Relaxed structures from a DFT study of Sc on Zn's site at the inversion domain boundary of the type IDB* on (10-10) in ZnO (P63mc)

They can include metastable forms and reference structures, such as a clean host or a free molecule. Learned potentials proposed many of the starting structures, and made any amorphous part.

A guest at one site (O144ScZn143, charge +1), relaxed in r2SCAN:
288
Lattice="9.7068 0 0 0 10.4233 0 0 0 33.7427" pbc="T T T"
O 0.001 3.226 0.873
O 3.233 3.226 0.873
O 6.471 3.228 0.863
Zn 3.236 5.204 0.854
Zn 6.471 5.206 0.852
Zn 9.706 5.204 0.854
O 0 8.437 0.874
O 3.234 8.437 0.875
O 6.471 8.438 0.874
Zn 0 10.414 0.859
Zn 3.235 10.414 0.859
Zn 6.471 10.415 0.859
O 1.617 0.619 1.812
O 4.852 0.616 1.812
O 8.09 0.616 1.812
Zn 1.617 2.595 1.783
Zn 4.857 2.592 1.77
Zn 8.085 2.592 1.77
O 1.617 5.824 1.807
O 4.853 5.831 1.802
O 8.088 5.831 1.802
Zn 1.617 7.802 1.785
Zn 4.853 7.808 1.787
Zn 8.089 7.808 1.787
O 1.618 3.209 3.686
O 4.86 3.221 3.657
O 8.082 3.221 3.657
Zn 1.618 5.192 3.655
Zn 4.86 5.201 3.651
Zn 8.082 5.201 3.651
O 1.618 8.426 3.673
O 4.853 8.427 3.677
O 8.089 8.427 3.677
Zn 1.617 10.4 3.657
Zn 4.858 10.402 3.662
Zn 8.084 10.402 3.662
Zn 3.259 2.562 4.536
Zn 9.683 2.562 4.536
O 0.002 0.596 4.622
O 3.233 0.596 4.621
O 6.471 0.609 4.613
Zn 6.471 2.581 4.57
O 0 5.82 4.6
O 3.235 5.82 4.6
O 6.471 5.817 4.609
Zn 0 7.799 4.58
Zn 3.235 7.799 4.58
Zn 6.471 7.792 4.588
O 3.281 3.214 6.446
O 9.662 3.214 6.446
O 6.471 3.224 6.45
Zn 3.287 5.238 6.454
Zn 6.471 5.209 6.479
Zn 9.656 5.238 6.454
O 0.025 8.402 6.485
O 3.211 8.402 6.485
O 6.471 8.428 6.468
Zn 3.24 10.375 6.478
Zn 6.471 10.404 6.478
Zn 9.702 10.375 6.478
O 4.844 0.576 7.4
O 8.098 0.577 7.4
O 1.618 0.7 7.383
Zn 4.901 2.598 7.384
Zn 8.042 2.598 7.384
Sc 1.618 2.731 7.413
O 1.618 5.618 7.434
O 4.863 5.807 7.41
O 8.08 5.807 7.41
Zn 1.618 7.731 7.387
Zn 4.86 7.841 7.391
Zn 8.082 7.841 7.391
O 4.847 2.653 9.344
O 8.097 2.653 9.344
O 1.618 7.842 9.337
Zn 1.618 0.626 9.4
Zn 4.859 0.617 9.377
Zn 8.085 0.617 9.377
O 1.618 2.703 9.398
Zn 1.618 5.829 9.423
Zn 4.86 5.856 9.386
Zn 8.083 5.856 9.386
O 4.853 7.881 9.352
O 8.09 7.881 9.352
O 0.008 0.031 10.271
O 3.228 0.031 10.271
O 6.472 0.031 10.283
Zn 3.282 3.275 10.336
Zn 6.472 3.258 10.274
Zn 9.662 3.275 10.336
O 3.249 5.242 10.297
O 6.472 5.236 10.283
O 9.694 5.242 10.297
Zn 0.004 8.464 10.273
Zn 3.233 8.464 10.273
Zn 6.472 8.472 10.283
O 6.472 2.637 12.138
O 6.472 7.843 12.142
O 0.002 7.854 12.138
O 3.234 7.854 12.138
Zn 3.238 0.649 12.174
Zn 9.705 0.649 12.174
Zn 6.472 0.662 12.171
O 3.239 2.625 12.165
O 9.705 2.625 12.165
Zn 3.24 5.881 12.186
Zn 6.472 5.868 12.17
Zn 9.703 5.881 12.186
O 1.618 0.024 13.078
O 4.856 0.023 13.078
O 8.088 0.023 13.078
Zn 1.618 3.259 13.106
Zn 4.863 3.258 13.105
Zn 8.081 3.258 13.105
O 1.618 5.236 13.08
O 4.856 5.235 13.084
O 8.088 5.235 13.084
Zn 1.618 8.47 13.095
Zn 4.856 8.468 13.091
Zn 8.087 8.468 13.091
O 1.618 7.836 14.946
O 4.854 7.838 14.944
O 8.09 7.838 14.944
Zn 1.618 0.648 14.965
Zn 4.855 0.645 14.965
Zn 8.089 0.646 14.965
O 1.618 2.625 14.954
O 4.856 2.623 14.953
O 8.087 2.623 14.953
Zn 1.618 5.859 14.968
Zn 4.856 5.861 14.969
Zn 8.088 5.861 14.969
O 0.001 0.017 15.88
O 3.236 0.017 15.879
O 6.472 0.016 15.881
Zn -0.001 3.251 15.898
Zn 3.238 3.251 15.898
Zn 6.472 3.251 15.901
O 0 5.229 15.882
O 3.237 5.229 15.881
O 6.472 5.229 15.884
Zn 0 8.463 15.893
Zn 3.236 8.463 15.893
Zn 6.472 8.462 15.892
O 0 7.834 17.749
O 3.236 7.834 17.748
O 6.472 7.834 17.748
Zn 0 0.644 17.76
Zn 3.236 0.644 17.76
Zn 6.472 0.643 17.761
O 0 2.622 17.752
O 3.236 2.622 17.752
O 6.472 2.621 17.755
Zn 0 5.856 17.762
Zn 3.236 5.856 17.761
Zn 6.472 5.857 17.764
O 1.618 0.017 18.681
O 4.854 0.017 18.681
O 8.09 0.017 18.682
Zn 1.618 3.251 18.691
Zn 4.854 3.251 18.693
Zn 8.09 3.251 18.693
O 1.618 5.228 18.682
O 4.854 5.228 18.683
O 8.09 5.229 18.683
Zn 1.618 8.463 18.689
Zn 4.854 8.463 18.69
Zn 8.09 8.463 18.69
Zn 1.618 0.647 20.557
Zn 4.854 0.647 20.557
Zn 8.089 0.647 20.557
O 1.618 2.626 20.552
O 4.854 2.625 20.553
O 8.089 2.625 20.554
Zn 1.618 5.859 20.557
Zn 4.854 5.86 20.558
Zn 8.09 5.86 20.558
O 1.618 7.838 20.551
O 4.854 7.838 20.551
O 8.089 7.838 20.551
O 0.001 0.023 21.481
O 3.236 0.023 21.481
O 6.472 0.023 21.481
Zn 0.001 3.261 21.481
Zn 3.236 3.261 21.481
Zn 6.472 3.261 21.482
O 0.001 5.235 21.482
O 3.236 5.235 21.481
O 6.472 5.235 21.482
Zn 0 8.472 21.48
Zn 3.236 8.472 21.48
Zn 6.471 8.472 21.48
O 0 2.63 23.35
O 3.236 2.63 23.35
O 6.471 2.63 23.35
O 0 7.842 23.349
O 3.236 7.842 23.349
O 6.471 7.842 23.349
Zn 0 0.65 23.359
Zn 3.236 0.65 23.359
Zn 6.471 0.65 23.359
Zn 0 5.862 23.359
Zn 3.236 5.862 23.359
Zn 6.471 5.862 23.36
O 1.618 0.05 24.268
O 4.854 0.05 24.268
O 8.089 0.05 24.268
Zn 1.618 3.234 24.259
Zn 4.853 3.233 24.259
Zn 8.089 3.233 24.259
O 1.618 5.262 24.268
O 4.853 5.262 24.268
O 8.089 5.262 24.268
Zn 1.618 8.445 24.259
Zn 4.854 8.445 24.259
Zn 8.089 8.445 24.259
Zn 1.618 0.023 26.234
Zn 4.853 0.023 26.235
Zn 8.089 0.023 26.235
O 1.618 3.206 26.228
O 4.853 3.206 26.228
O 8.089 3.206 26.228
Zn 1.618 5.235 26.234
Zn 4.853 5.235 26.234
Zn 8.089 5.235 26.234
O 1.618 8.418 26.228
O 4.853 8.418 26.228
O 8.089 8.418 26.228
O 0 0.625 27.149
O 3.235 0.625 27.149
O 6.471 0.625 27.149
Zn 0 2.604 27.132
Zn 3.235 2.604 27.133
Zn 6.471 2.605 27.133
O 0 5.837 27.147
O 3.235 5.837 27.147
O 6.471 5.837 27.147
Zn 0 7.817 27.133
Zn 3.235 7.817 27.134
Zn 6.471 7.817 27.134
O 0 3.229 29.014
O 3.235 3.229 29.015
O 6.471 3.229 29.015
Zn 0 5.203 29.011
Zn 3.235 5.203 29.012
Zn 6.471 5.203 29.012
O 0 8.441 29.016
O 3.235 8.441 29.016
O 6.471 8.441 29.016
Zn 0 10.415 29.013
Zn 3.235 10.415 29.013
Zn 6.471 10.415 29.013
O 1.617 0.625 29.947
O 4.853 0.625 29.947
O 8.089 0.625 29.947
Zn 1.617 2.603 29.935
Zn 4.852 2.603 29.934
Zn 8.089 2.603 29.933
O 1.617 5.837 29.945
O 4.853 5.837 29.944
O 8.089 5.837 29.944
Zn 1.617 7.815 29.936
Zn 4.853 7.815 29.936
Zn 8.089 7.815 29.936
O 1.617 3.231 31.814
O 4.851 3.231 31.813
O 8.09 3.231 31.813
Zn 1.617 5.208 31.802
Zn 4.852 5.209 31.801
Zn 8.089 5.209 31.801
O 1.617 8.443 31.816
O 4.853 8.443 31.816
O 8.089 8.443 31.816
Zn 1.617 10.419 31.804
Zn 4.852 10.42 31.804
Zn 8.089 10.42 31.804
O 6.471 0.623 32.75
Zn 0 2.601 32.73
Zn 3.234 2.601 32.731
Zn 6.471 2.601 32.723
O 0 5.836 32.746
O 3.235 5.836 32.746
O 6.471 5.837 32.743
Zn -0.001 7.814 32.733
Zn 3.235 7.814 32.733
Zn 6.471 7.814 32.733
O 0 0.624 32.75
O 3.235 0.624 32.75

A guest at one site (O144ScZn143, charge +1), relaxed in r2SCAN:
288
Lattice="9.7068 0 0 0 10.4233 0 0 0 33.7427" pbc="T T T"
Zn 0 10.401 0.844
Zn 3.244 10.404 0.848
Zn 6.463 10.404 0.848
O 0 3.215 0.87
O 3.239 3.216 0.868
O 6.468 3.216 0.868
Zn 0 5.193 0.857
Zn 3.238 5.194 0.857
Zn 6.469 5.194 0.857
O 0 8.425 0.876
O 3.236 8.427 0.877
O 6.472 8.427 0.877
O 1.619 0.607 1.793
O 4.854 0.606 1.813
O 8.089 0.607 1.793
Zn 1.622 2.587 1.773
Zn 4.854 2.585 1.787
Zn 8.085 2.587 1.773
O 1.618 5.815 1.81
O 4.854 5.817 1.811
O 8.09 5.815 1.81
Zn 1.619 7.79 1.784
Zn 4.854 7.793 1.79
Zn 8.088 7.79 1.784
Zn 1.649 10.387 3.621
Zn 8.058 10.387 3.621
O 1.626 3.198 3.665
O 4.854 3.202 3.674
O 8.081 3.198 3.665
Zn 1.63 5.179 3.66
Zn 4.854 5.182 3.664
Zn 8.077 5.179 3.66
O 1.61 8.415 3.681
O 4.854 8.423 3.675
O 8.097 8.415 3.681
Zn 4.854 10.4 3.665
O 0 0.596 4.587
O 3.227 0.591 4.62
O 6.48 0.591 4.62
Zn 0 2.613 4.553
Zn 3.241 2.571 4.591
Zn 6.466 2.571 4.591
O 0 5.775 4.62
O 3.236 5.809 4.611
O 6.471 5.809 4.611
Zn 0 7.732 4.56
Zn 3.241 7.78 4.585
Zn 6.466 7.78 4.585
Sc 0 0.005 6.489
O 0 3.133 6.473
O 3.242 3.208 6.467
O 6.464 3.208 6.467
Zn 0 5.144 6.488
Zn 3.248 5.193 6.481
Zn 6.459 5.193 6.481
O 0 8.423 6.471
O 3.226 8.422 6.466
O 6.48 8.422 6.466
Zn 3.273 10.398 6.489
Zn 6.433 10.398 6.489
O 1.636 0.59 7.422
O 4.853 0.592 7.419
O 8.071 0.59 7.422
Zn 4.853 2.627 7.402
Zn 1.651 2.682 7.427
Zn 8.056 2.683 7.427
O 1.611 5.754 7.405
O 4.853 5.801 7.402
O 8.095 5.754 7.405
Zn 1.643 7.764 7.387
Zn 4.853 7.826 7.385
Zn 8.064 7.764 7.387
O 1.615 7.869 9.338
O 4.853 7.882 9.343
O 8.092 7.869 9.338
Zn 4.853 0.638 9.399
Zn 1.637 0.666 9.436
Zn 8.07 0.666 9.436
O 1.621 2.673 9.367
O 4.853 2.663 9.358
O 8.086 2.673 9.367
Zn 1.618 5.839 9.393
Zn 8.089 5.838 9.393
Zn 4.853 5.854 9.381
O 0 0.034 10.269
O 3.241 0.028 10.294
O 6.466 0.028 10.294
Zn 0 3.275 10.3
Zn 3.248 3.276 10.298
Zn 6.458 3.275 10.298
O 0 5.246 10.289
O 3.239 5.25 10.285
O 6.468 5.25 10.285
Zn 0 8.47 10.273
Zn 3.234 8.468 10.274
Zn 6.473 8.468 10.274
O 0 2.634 12.148
O 0 7.857 12.136
O 3.235 7.853 12.139
O 6.472 7.853 12.139
Zn 0 0.659 12.174
Zn 3.24 0.664 12.184
Zn 6.467 0.664 12.184
O 3.236 2.638 12.15
O 6.471 2.638 12.15
Zn 0 5.883 12.177
Zn 3.236 5.88 12.174
Zn 6.47 5.88 12.174
O 1.617 0.029 13.079
O 4.853 0.027 13.089
O 8.09 0.029 13.079
Zn 1.617 3.264 13.096
Zn 4.853 3.265 13.1
Zn 8.089 3.264 13.096
O 1.618 5.242 13.079
O 4.853 5.242 13.081
O 8.089 5.242 13.079
Zn 1.619 8.474 13.089
Zn 4.853 8.472 13.089
Zn 8.088 8.474 13.089
O 1.617 2.632 14.949
O 8.089 2.632 14.949
O 1.617 7.844 14.944
O 4.853 7.844 14.944
O 8.089 7.844 14.943
Zn 1.617 0.655 14.964
Zn 4.853 0.655 14.971
Zn 8.09 0.655 14.965
O 4.853 2.632 14.951
Zn 1.618 5.867 14.964
Zn 4.853 5.867 14.965
Zn 8.089 5.867 14.964
O 0 0.024 15.881
O 3.234 0.024 15.882
O 6.473 0.024 15.882
Zn 0 3.259 15.894
Zn 3.235 3.259 15.894
Zn 6.472 3.259 15.894
O 0 5.237 15.88
O 3.235 5.237 15.881
O 6.471 5.237 15.881
Zn 0 8.47 15.89
Zn 3.235 8.47 15.89
Zn 6.471 8.47 15.89
O 0 7.842 17.747
O 3.235 7.842 17.748
O 6.471 7.842 17.748
Zn 0 0.652 17.759
Zn 3.235 0.652 17.76
Zn 6.472 0.652 17.76
O 0 2.63 17.75
O 3.235 2.63 17.751
O 6.471 2.63 17.751
Zn 0 5.864 17.758
Zn 3.235 5.864 17.759
Zn 6.471 5.864 17.759
O 1.617 0.024 18.682
O 4.853 0.024 18.681
O 8.089 0.024 18.682
Zn 1.617 3.259 18.689
Zn 4.853 3.259 18.689
Zn 8.089 3.259 18.689
O 1.618 5.236 18.681
O 4.853 5.236 18.681
O 8.089 5.236 18.681
Zn 1.618 8.47 18.687
Zn 4.853 8.47 18.687
Zn 8.089 8.47 18.687
O 1.618 7.845 20.55
O 4.853 7.845 20.55
O 8.089 7.845 20.55
Zn 1.618 0.655 20.555
Zn 4.853 0.655 20.555
Zn 8.089 0.655 20.555
O 1.618 2.633 20.551
O 4.853 2.633 20.551
O 8.089 2.633 20.551
Zn 1.618 5.866 20.555
Zn 4.853 5.867 20.555
Zn 8.089 5.866 20.555
O 0 0.03 21.481
O 3.236 0.03 21.48
O 6.471 0.03 21.48
Zn 0 3.267 21.478
Zn 3.236 3.267 21.478
Zn 6.471 3.267 21.478
O 0 5.242 21.481
O 3.236 5.242 21.481
O 6.471 5.242 21.481
Zn 0 8.479 21.477
Zn 3.236 8.479 21.477
Zn 6.471 8.479 21.477
O 0 2.636 23.348
O 3.236 2.636 23.348
O 6.471 2.636 23.348
O 0 7.847 23.347
O 3.236 7.847 23.347
O 6.471 7.847 23.347
Zn 0 0.656 23.357
Zn 3.236 0.656 23.357
Zn 6.471 0.656 23.357
Zn 0 5.868 23.357
Zn 3.236 5.868 23.357
Zn 6.471 5.868 23.357
O 1.618 0.055 24.267
O 4.853 0.054 24.267
O 8.089 0.055 24.267
Zn 1.618 3.239 24.256
Zn 4.853 3.239 24.256
Zn 8.089 3.239 24.256
O 1.618 5.267 24.268
O 4.853 5.267 24.268
O 8.089 5.267 24.268
Zn 1.618 8.45 24.256
Zn 4.853 8.45 24.256
Zn 8.089 8.45 24.256
Zn 1.618 0.025 26.231
Zn 4.854 0.025 26.231
Zn 8.089 0.025 26.231
O 1.618 3.208 26.226
O 4.854 3.208 26.226
O 8.089 3.208 26.226
Zn 1.618 5.237 26.232
Zn 4.854 5.237 26.232
Zn 8.089 5.237 26.232
O 1.618 8.42 26.227
O 4.854 8.42 26.227
O 8.089 8.42 26.227
O 0 0.625 27.147
O 3.236 0.625 27.146
O 6.471 0.625 27.146
Zn 0 2.605 27.129
Zn 3.236 2.605 27.129
Zn 6.471 2.605 27.129
O 0 5.837 27.149
O 3.236 5.837 27.148
O 6.471 5.837 27.148
Zn 0 7.817 27.13
Zn 3.236 7.817 27.13
Zn 6.471 7.817 27.13
O 0 3.226 29.014
O 3.235 3.226 29.013
O 6.472 3.226 29.013
Zn 0 5.2 29.011
Zn 3.236 5.201 29.01
Zn 6.471 5.201 29.01
O 0 8.437 29.016
O 3.236 8.437 29.015
O 6.471 8.437 29.015
Zn 0 10.412 29.009
Zn 3.236 10.411 29.008
Zn 6.472 10.411 29.008
O 1.618 0.62 29.943
O 4.854 0.621 29.942
O 8.089 0.62 29.943
Zn 1.618 2.599 29.931
Zn 4.854 2.599 29.929
Zn 8.089 2.599 29.931
O 1.618 5.832 29.946
O 4.854 5.832 29.946
O 8.089 5.832 29.946
Zn 1.618 7.81 29.934
Zn 4.854 7.81 29.933
Zn 8.089 7.81 29.934
O 1.618 3.224 31.813
O 4.854 3.225 31.811
O 8.089 3.224 31.813
Zn 1.618 5.201 31.802
Zn 4.854 5.202 31.801
Zn 8.089 5.201 31.802
O 1.618 8.435 31.817
O 4.854 8.435 31.816
O 8.089 8.435 31.817
Zn 1.619 10.412 31.797
Zn 4.854 10.412 31.795
Zn 8.088 10.412 31.797
O 0 0.616 32.741
O 3.237 0.616 32.743
O 6.47 0.616 32.743
Zn 0 2.594 32.726
Zn 3.237 2.594 32.726
Zn 6.47 2.594 32.726
O 0 5.826 32.749
O 3.236 5.827 32.749
O 6.471 5.827 32.749
Zn 0 7.803 32.731
Zn 3.236 7.804 32.732
Zn 6.471 7.804 32.732

A guest at one site (O144ScZn143, charge +1), relaxed in r2SCAN:
288
Lattice="9.7068 0 0 0 10.4233 0 0 0 33.7427" pbc="T T T"
Zn 0 5.178 0.849
Zn 3.244 5.188 0.845
Zn 6.462 5.188 0.845
O 0 3.195 0.881
O 3.243 3.208 0.858
O 6.463 3.208 0.858
O 0 8.411 0.872
O 3.234 8.414 0.874
O 6.472 8.414 0.874
Zn 0 10.385 0.858
Zn 3.239 10.389 0.859
Zn 6.467 10.389 0.859
Zn 1.64 2.558 1.739
Zn 8.066 2.557 1.738
O 1.615 0.588 1.822
O 4.853 0.593 1.814
O 8.092 0.588 1.822
Zn 4.853 2.566 1.777
O 1.619 5.798 1.796
O 4.853 5.808 1.805
O 8.087 5.798 1.796
Zn 1.618 7.779 1.781
Zn 4.853 7.786 1.792
Zn 8.088 7.779 1.781
O 1.637 3.197 3.656
O 4.853 3.205 3.654
O 8.069 3.197 3.656
Zn 1.652 5.22 3.651
Zn 4.853 5.188 3.664
Zn 8.054 5.22 3.651
O 1.608 8.375 3.678
O 4.853 8.409 3.673
O 8.098 8.375 3.678
Zn 1.64 10.336 3.663
Zn 8.066 10.337 3.663
Zn 4.853 10.383 3.673
O 0 0.601 4.612
O 3.226 0.589 4.609
O 6.48 0.589 4.609
Sc -0.001 2.597 4.605
Zn 3.279 2.556 4.602
Zn 6.427 2.556 4.602
O 0 5.723 4.614
O 3.242 5.802 4.615
O 6.464 5.802 4.615
Zn -0.001 7.727 4.605
Zn 3.245 7.78 4.609
Zn 6.461 7.78 4.609
O -0.001 3.212 6.499
O 3.229 3.212 6.456
O 6.476 3.212 6.456
Zn -0.001 5.235 6.544
Zn 3.242 5.199 6.502
Zn 6.463 5.199 6.502
O -0.001 8.394 6.463
O 3.235 8.426 6.47
O 6.471 8.426 6.47
Zn -0.001 10.359 6.535
Zn 3.237 10.404 6.504
Zn 6.468 10.404 6.504
O 1.611 0.598 7.396
O 4.853 0.6 7.396
O 8.094 0.598 7.396
Zn 1.652 2.625 7.439
Zn 4.853 2.628 7.396
Zn 8.053 2.625 7.439
O 1.627 5.792 7.415
O 4.853 5.8 7.407
O 8.078 5.793 7.415
Zn 1.628 7.827 7.403
Zn 4.853 7.833 7.399
Zn 8.077 7.827 7.403
O 4.853 2.672 9.348
Zn 1.617 0.631 9.39
Zn 4.853 0.642 9.382
Zn 8.088 0.631 9.39
O 1.618 2.663 9.372
O 8.087 2.663 9.372
Zn 1.621 5.856 9.402
Zn 4.853 5.853 9.39
Zn 8.084 5.857 9.402
O 1.618 7.881 9.355
O 4.853 7.879 9.353
O 8.088 7.882 9.355
O 0 0.034 10.282
O 3.238 0.038 10.279
O 6.468 0.038 10.279
Zn -0.001 3.272 10.296
Zn 3.242 3.27 10.293
Zn 6.463 3.27 10.293
O -0.001 5.249 10.285
O 3.238 5.248 10.288
O 6.468 5.248 10.289
Zn -0.001 8.477 10.286
Zn 3.238 8.48 10.283
Zn 6.467 8.481 10.284
O 3.237 2.642 12.149
O 6.469 2.642 12.149
O -0.001 7.854 12.146
O 3.235 7.856 12.145
O 6.47 7.856 12.145
Zn -0.001 0.668 12.17
Zn 3.236 0.667 12.169
Zn 6.47 0.667 12.169
O -0.001 2.642 12.151
Zn -0.001 5.881 12.175
Zn 3.236 5.882 12.174
Zn 6.469 5.882 12.175
O 1.618 0.034 13.078
O 4.853 0.033 13.079
O 8.088 0.034 13.078
Zn 1.619 3.267 13.094
Zn 4.853 3.267 13.096
Zn 8.087 3.267 13.094
O 1.618 5.245 13.081
O 4.853 5.245 13.083
O 8.088 5.245 13.081
Zn 1.618 8.479 13.091
Zn 4.853 8.479 13.091
Zn 8.088 8.479 13.091
O 1.617 2.635 14.949
O 8.088 2.636 14.949
O 1.617 7.848 14.947
O 4.853 7.848 14.947
O 8.088 7.848 14.947
Zn 1.617 0.658 14.959
Zn 4.853 0.658 14.96
Zn 8.088 0.658 14.96
O 4.853 2.635 14.951
Zn 1.617 5.871 14.962
Zn 4.853 5.871 14.963
Zn 8.088 5.871 14.962
O -0.001 0.029 15.879
O 3.235 0.029 15.88
O 6.471 0.029 15.88
Zn -0.001 3.263 15.89
Zn 3.235 3.263 15.891
Zn 6.471 3.263 15.891
O -0.001 5.24 15.881
O 3.235 5.24 15.881
O 6.471 5.24 15.882
Zn -0.001 8.474 15.889
Zn 3.235 8.474 15.889
Zn 6.471 8.474 15.889
O -0.001 2.634 17.75
O -0.001 7.846 17.749
O 3.235 7.846 17.749
O 6.471 7.846 17.749
Zn -0.001 0.656 17.754
Zn 3.235 0.656 17.755
Zn 6.471 0.656 17.755
O 3.235 2.634 17.75
O 6.471 2.634 17.751
Zn -0.001 5.868 17.755
Zn 3.235 5.868 17.756
Zn 6.471 5.869 17.756
O 1.617 0.029 18.681
O 4.853 0.029 18.681
O 8.089 0.029 18.681
Zn 1.617 3.264 18.685
Zn 4.853 3.264 18.685
Zn 8.089 3.264 18.685
O 1.617 5.241 18.681
O 4.853 5.241 18.681
O 8.089 5.241 18.681
Zn 1.617 8.475 18.684
Zn 4.853 8.475 18.684
Zn 8.089 8.475 18.684
Zn 1.617 0.66 20.551
Zn 4.853 0.66 20.552
Zn 8.088 0.66 20.552
O 1.617 2.638 20.55
O 4.853 2.638 20.551
O 8.089 2.638 20.55
Zn 1.617 5.872 20.552
Zn 4.853 5.872 20.552
Zn 8.088 5.872 20.552
O 1.617 7.85 20.55
O 4.853 7.85 20.55
O 8.088 7.85 20.55
O -0.001 0.036 21.481
O 3.235 0.036 21.481
O 6.471 0.036 21.481
Zn 0 3.273 21.474
Zn 3.235 3.273 21.474
Zn 6.471 3.273 21.474
O -0.001 5.247 21.48
O 3.235 5.247 21.48
O 6.471 5.247 21.48
Zn 0 8.485 21.474
Zn 3.235 8.485 21.474
Zn 6.471 8.485 21.474
O 0 2.642 23.347
O 3.235 2.642 23.347
O 6.471 2.642 23.347
O 0 7.854 23.347
O 3.235 7.854 23.347
O 6.471 7.854 23.347
Zn 0 0.662 23.354
Zn 3.235 0.662 23.354
Zn 6.471 0.662 23.354
Zn 0 5.875 23.353
Zn 3.235 5.874 23.353
Zn 6.471 5.874 23.353
O 1.617 0.062 24.269
O 4.853 0.062 24.269
O 8.089 0.062 24.269
Zn 1.617 3.246 24.251
Zn 4.853 3.246 24.252
Zn 8.089 3.246 24.251
O 1.617 5.273 24.266
O 4.853 5.273 24.267
O 8.089 5.273 24.266
Zn 1.617 8.458 24.253
Zn 4.853 8.458 24.253
Zn 8.089 8.458 24.253
Zn 1.617 0.03 26.23
Zn 4.853 0.03 26.231
Zn 8.089 0.03 26.23
O 1.617 3.212 26.225
O 4.853 3.212 26.226
O 8.089 3.213 26.225
Zn 1.617 5.242 26.228
Zn 4.853 5.242 26.228
Zn 8.089 5.242 26.228
O 1.617 8.424 26.226
O 4.853 8.424 26.227
O 8.089 8.424 26.226
Zn 0 2.608 27.124
Zn 3.235 2.608 27.123
Zn 6.472 2.608 27.123
O 0 5.84 27.147
O 3.235 5.84 27.146
O 6.471 5.84 27.146
Zn 0 7.82 27.126
Zn 3.235 7.82 27.126
Zn 6.471 7.82 27.126
O 0 0.628 27.151
O 3.235 0.628 27.151
O 6.471 0.628 27.15
O 0 3.224 29.014
O 3.234 3.225 29.013
O 6.473 3.225 29.013
Zn 0 5.199 29.005
Zn 3.235 5.199 29.004
Zn 6.472 5.199 29.004
O 0 8.436 29.015
O 3.235 8.437 29.015
O 6.471 8.437 29.015
Zn 0 10.41 29.009
Zn 3.235 10.41 29.009
Zn 6.472 10.41 29.009
O 1.617 0.617 29.95
O 4.853 0.616 29.949
O 8.089 0.617 29.95
Zn 1.617 2.594 29.927
Zn 4.853 2.594 29.92
Zn 8.09 2.594 29.927
O 1.617 5.828 29.943
O 4.853 5.83 29.94
O 8.089 5.828 29.943
Zn 1.618 7.807 29.929
Zn 4.853 7.808 29.929
Zn 8.089 7.807 29.929
O 1.616 3.216 31.814
O 4.853 3.218 31.805
O 8.09 3.216 31.814
Zn 1.618 5.194 31.795
Zn 4.853 5.196 31.791
Zn 8.088 5.194 31.795
O 1.617 8.427 31.815
O 4.853 8.429 31.814
O 8.089 8.427 31.815
Zn 1.617 10.403 31.801
Zn 4.853 10.404 31.801
Zn 8.089 10.403 31.801
Zn 0 2.582 32.722
Zn 3.239 2.581 32.713
Zn 6.467 2.581 32.713
O 0 5.814 32.745
O 3.236 5.819 32.741
O 6.47 5.819 32.741
Zn 0 7.792 32.726
Zn 3.236 7.797 32.728
Zn 6.47 7.797 32.728
O 0 0.606 32.755
O 3.234 0.605 32.754
O 6.472 0.605 32.754
